Relaxed crystal structures

BaCuGaP2 (P3m1), relaxed in r2SCAN:
{"group": "P3m1", "cell": {"a": 4.066, "c": 7.561}, "sites": [["Ba", "1a", 0, 0, 0], ["Cu", "1b", "1/3", "2/3", 0.32], ["Ga", "1c", "2/3", "1/3", 0.5837], ["P", "1b", "1/3", "2/3", 0.6949], ["P", "1c", "2/3", "1/3", 0.2762]]}

BaCuGaP2 (I-4m2), relaxed in r2SCAN:
{"group": "I-4m2", "cell": {"a": 3.925, "c": 13.276}, "sites": [["Ba", "2a", 0, 0, 0], ["Cu", "2c", 0, 0.5, 0.25], ["Ga", "2d", 0, 0.5, 0.75], ["P", "4e", 0, 0, 0.3586]]}

BaCuGaP2 (Cccm), relaxed in r2SCAN:
{"group": "Cccm", "cell": {"a": 5.578, "b": 13.193, "c": 11.233}, "sites": [["Ba", "4a", 0, 0, 0.25], ["Ba", "4d", 0, 0.5, 0], ["Ga", "8k", 0.25, 0.25, 0.1331], ["Cu", "8k", 0.25, 0.25, 0.3848], ["P", "8l", 0.4834, 0.3557, 0], ["P", "8h", 0, 0.3587, 0.25]]}

BaCuGaP2 (Cccm), relaxed in r2SCAN:
{"group": "Cccm", "cell": {"a": 5.498, "b": 13.152, "c": 5.712}, "sites": [["Ba", "4f", 0.25, 0.75, 0], ["Ga", "4a", 0, 0, 0.25], ["Cu", "4b", 0, 0.5, 0.25], ["P", "8l", 0.2462, 0.1067, 0]]}

BaCuGaP2 (Pmc21), relaxed in r2SCAN:
{"group": "Pmc2_1", "cell": {"a": 4.059, "b": 10.468, "c": 9.616}, "sites": [["Ba", "2a", 0, 0.0767, 0.245], ["Ba", "2b", 0.5, 0.4229, 0.7522], ["Ga", "2a", 0, 0.3685, 0.0415], ["Ga", "2a", 0, 0.7947, 0.0976], ["Cu", "2b", 0.5, 0.1301, 0.9505], ["Cu", "2b", 0.5, 0.6948, 0.8993], ["P", "2a", 0, 0.4088, 0.471], ["P", "2b", 0.5, 0.0926, 0.5181], ["P", "2a", 0, 0.795, 0.3564], ["P", "2b", 0.5, 0.7089, 0.6499]]}

BaCuGaP2 (P21/c), relaxed in r2SCAN:
{"group": "P2_1/c", "cell": {"a": 8.152, "b": 10.465, "c": 9.598, "beta": 89.91}, "sites": [["Ba", "4e", 0.1294, 0.3225, 0.2432], ["Ba", "4e", 0.6251, 0.3337, 0.248], ["Ga", "4e", 0.1266, 0.614, 0.0455], ["Cu", "4e", 0.6254, 0.6273, 0.0474], ["Ga", "4e", 0.6308, 0.0558, 0.1], ["Cu", "4e", 0.1199, 0.0448, 0.0984], ["P", "4e", 0.1187, 0.6612, 0.4753], ["P", "4e", 0.6252, 0.6517, 0.4803], ["P", "4e", 0.1269, 0.043, 0.3527], ["P", "4e", 0.6202, 0.0438, 0.3556]]}

BaCuGaP2 (P21/c), relaxed in r2SCAN:
{"group": "P2_1/c", "cell": {"a": 7.426, "b": 8.168, "c": 7.023, "beta": 88.39}, "sites": [["Ba", "4e", 0.0056, 0.8742, 0.7454], ["Ga", "4e", 0.6195, 0.8701, 0.097], ["Cu", "4e", 0.6253, 0.3823, 0.0953], ["P", "4e", 0.2959, 0.8763, 0.0694], ["P", "4e", 0.2894, 0.3761, 0.0718]]}

BaCuGaP2 (Pnma), relaxed in r2SCAN:
{"group": "Pnma", "cell": {"a": 9.535, "b": 4.151, "c": 10.323}, "sites": [["Ba", "4c", 0.2628, 0.25, 0.3333], ["Ga", "4c", 0.0358, 0.25, 0.6256], ["Cu", "4c", 0.0977, 0.25, 0.058], ["P", "4c", 0.4682, 0.25, 0.6536], ["P", "4c", 0.3524, 0.25, 0.0443]]}

BaCuGaP2 (P21/c), relaxed in r2SCAN:
{"group": "P2_1/c", "cell": {"a": 8.149, "b": 9.59, "c": 11.232, "beta": 111.21}, "sites": [["Ba", "4e", 0.7891, 0.2517, 0.8309], ["Ba", "4e", 0.2904, 0.2402, 0.8243], ["Ga", "4e", 0.9349, 0.0453, 0.1144], ["Cu", "4e", 0.4359, 0.0471, 0.1261], ["Ga", "4e", 0.3443, 0.5996, 0.9443], ["Cu", "4e", 0.8531, 0.5984, 0.9553], ["P", "4e", 0.96, 0.4744, 0.1607], ["P", "4e", 0.4517, 0.4813, 0.1528], ["P", "4e", 0.8497, 0.8512, 0.958], ["P", "4e", 0.3573, 0.8569, 0.956]]}

BaCuGaP2 (P21/c), relaxed in r2SCAN:
{"group": "P2_1/c", "cell": {"a": 12.272, "b": 10.434, "c": 9.578, "beta": 89.97}, "sites": [["Ba", "4e", 0.083, 0.3344, 0.2498], ["Ba", "4e", 0.4179, 0.3296, 0.2554], ["Ba", "4e", 0.7523, 0.3218, 0.2473], ["Cu", "4e", 0.0831, 0.6268, 0.0453], ["Ga", "4e", 0.4154, 0.6233, 0.0418], ["Ga", "4e", 0.752, 0.616, 0.0417], ["Ga", "4e", 0.087, 0.056, 0.1001], ["Cu", "4e", 0.4167, 0.0509, 0.0937], ["Cu", "4e", 0.7478, 0.0491, 0.0958], ["P", "4e", 0.0829, 0.6517, 0.4792], ["P", "4e", 0.4162, 0.6571, 0.471], ["P", "4e", 0.7465, 0.6608, 0.4727], ["P", "4e", 0.0814, 0.0437, 0.3561], ["P", "4e", 0.416, 0.0415, 0.3483], ["P", "4e", 0.7508, 0.0432, 0.3534]]}

BaCuGaP2 (Imma), relaxed in r2SCAN:
{"group": "Imma", "cell": {"a": 11.256, "b": 13.197, "c": 5.562}, "sites": [["Ba", "4d", 0.25, 0.25, 0.75], ["Ba", "4e", 0, 0.25, 0.264], ["Ga", "8f", 0.1332, 0, 0], ["Cu", "8f", 0.3851, 0, 0], ["P", "8g", 0.25, 0.1086, 0.25], ["P", "8h", 0, 0.1058, 0.7685]]}

SrCuGaP2 (Imma), relaxed in r2SCAN:
{"group": "Imma", "cell": {"a": 11.141, "b": 12.909, "c": 5.405}, "sites": [["Sr", "4d", 0.25, 0.25, 0.75], ["Sr", "4e", 0, 0.25, 0.2619], ["Ga", "8f", 0.133, 0, 0], ["Cu", "8f", 0.3841, 0, 0], ["P", "8g", 0.25, 0.1143, 0.25], ["P", "8h", 0, 0.1114, 0.7672]]}

SrCuGaP2 (P21/c), relaxed in r2SCAN:
{"group": "P2_1/c", "cell": {"a": 7.937, "b": 10.307, "c": 9.411, "beta": 89.51}, "sites": [["Sr", "4e", 0.1308, 0.3164, 0.2448], ["Sr", "4e", 0.6248, 0.3266, 0.2498], ["Ga", "4e", 0.1269, 0.6086, 0.0495], ["Cu", "4e", 0.626, 0.6236, 0.052], ["Ga", "4e", 0.6353, 0.0552, 0.0943], ["Cu", "4e", 0.1269, 0.0404, 0.0902], ["P", "4e", 0.1125, 0.6695, 0.4741], ["P", "4e", 0.6211, 0.6594, 0.4828], ["P", "4e", 0.1277, 0.0367, 0.343], ["P", "4e", 0.6201, 0.0374, 0.3471]]}

BaCuGaP2 (P21/c), relaxed in HSE06:
{"group": "P2_1/c", "cell": {"a": 8.176, "b": 10.486, "c": 9.624, "beta": 89.94}, "sites": [["Ba", "4e", 0.1299, 0.321, 0.2432], ["Ba", "4e", 0.6256, 0.3351, 0.2483], ["Ga", "4e", 0.1275, 0.6121, 0.0464], ["Cu", "4e", 0.6248, 0.6272, 0.0497], ["Ga", "4e", 0.632, 0.0569, 0.0987], ["Cu", "4e", 0.1189, 0.0438, 0.0974], ["P", "4e", 0.1199, 0.6646, 0.4758], ["P", "4e", 0.6234, 0.6506, 0.4812], ["P", "4e", 0.1246, 0.0416, 0.3528], ["P", "4e", 0.622, 0.0438, 0.3517]]}

BaCuGaP2 (Imma), relaxed in HSE06:
{"group": "Imma", "cell": {"a": 11.297, "b": 13.162, "c": 5.586}, "sites": [["Ba", "4d", 0.25, 0.25, 0.75], ["Ba", "4e", 0, 0.25, 0.265], ["Ga", "8f", 0.1333, 0, 0], ["Cu", "8f", 0.3848, 0, 0], ["P", "8g", 0.25, 0.1095, 0.25], ["P", "8h", 0, 0.107, 0.7722]]}

BaCuGaP2 (Cmc21), relaxed in HSE06:
{"group": "Cmc2_1", "cell": {"a": 8.164, "b": 20.678, "c": 10.163}, "sites": [["Ba", "4a", 0, 0.1947, 0], ["Ba", "4a", 0, 0.3002, 0.4852], ["Ba", "8b", 0.2437, 0.4722, -0.0017], ["Cu", "4a", 0, 0.1538, 0.3325], ["Cu", "4a", 0, 0.4448, 0.2841], ["Cu", "8b", 0.2462, 0.1006, 0.199], ["Ga", "4a", 0, 0.0632, 0.7588], ["Ga", "4a", 0, 0.3385, 0.8244], ["Ga", "8b", 0.2482, 0.181, 0.6753], ["P", "4a", 0, 0.048, 0.2003], ["P", "4a", 0, 0.145, 0.5629], ["P", "4a", 0, 0.35, 0.0582], ["P", "4a", 0, 0.4469, 0.7167], ["P", "8b", 0.2457, 0.212, 0.2582], ["P", "8b", 0.2482, 0.3964, 0.347]]}
